Relaxed surfaces of NRa2 (P-3m1)

Miller indices refer to the conventional cell with roughly a = 4.2 Å, c = 7.9 Å. A slab's termination, or an adsorbate's site, needn't be the most stable one. Unless it was free, the lattice is the bulk crystal's, which may come from another functional.

A (01-11) slab (5 N and 10 Ra atoms), relaxed in r2SCAN+D4:
15
Lattice="4.1309 0 0 -2.0655 8.5934 0 0 0 29.8108" pbc="T T F"
Ra 0 6.791 7.881
N 2.065 8.387 8.734
Ra 2.065 1.736 8.801
Ra 2.065 8.115 11.354
N 2.065 1.527 11.645
Ra 0 3.368 12.029
Ra 2.065 1.108 14.472
N 0 2.979 14.905
Ra 2.066 4.849 15.339
Ra 0 2.59 17.782
N 2.066 4.43 18.166
Ra 0 6.435 18.456
Ra 2.066 4.222 21.009
N 0 6.164 21.077
Ra 2.066 7.76 21.93

A (0001) slab (2 N and 4 Ra atoms), relaxed in r2SCAN+D4:
6
Lattice="4.1309 0 0 -2.0655 3.5775 0 0 0 26.8288" pbc="T T F"
Ra 2.065 1.192 7.99
N 0 0 9.485
Ra 0 2.385 11.097
Ra 2.065 1.192 15.732
N 0 0 17.344
Ra 0 2.385 18.838

A (01-12) slab (6 N and 12 Ra atoms), relaxed in r2SCAN+D4:
18
Lattice="4.1309 0 0 0 10.5944 0 0 0 29.4435" pbc="T T F"
Ra 2.065 1.782 7.987
Ra 2.065 8.711 8.136
N 0 10.529 8.468
Ra 0 4.365 10.541
N 2.065 2.468 10.718
Ra 0 0.452 11.064
Ra 2.065 6.777 13.223
N 0 4.85 13.385
Ra 2.065 2.922 13.534
Ra 0 9.159 15.909
N 2.065 7.23 16.058
Ra 0 5.303 16.22
Ra 2.065 1.034 18.379
N 0 9.612 18.725
Ra 2.065 7.715 18.902
N 2.065 1.552 20.975
Ra 0 3.369 21.307
Ra 0 10.298 21.456

A (01-13) slab (8 N and 16 Ra atoms), relaxed in r2SCAN+D4:
24
Lattice="4.1309 0 0 -2.0655 13.2753 0 0 0 31.7578" pbc="T T F"
Ra 2.065 1.636 8.05
N 2.065 13.223 8.913
Ra -0.001 11.369 8.961
Ra 0 4.732 9.997
N 2.065 2.942 10.563
Ra 0 1.008 11.337
Ra 2.065 7.687 12.136
N 0 5.798 12.667
Ra 2.065 3.953 13.231
Ra 0 10.547 14.272
N 2.065 8.675 14.774
Ra 0 6.804 15.346
Ra 0 0.166 16.412
N 0 11.57 16.984
Ra 2.065 9.699 17.486
Ra 2.066 3.017 18.527
N 0 1.172 19.091
Ra 0 12.558 19.622
Ra 0 5.962 20.421
N 2.066 4.028 21.194
Ra 0 2.238 21.761
N 0.001 7.023 22.844
Ra 2.066 8.876 22.797
Ra 2.066 5.334 23.708
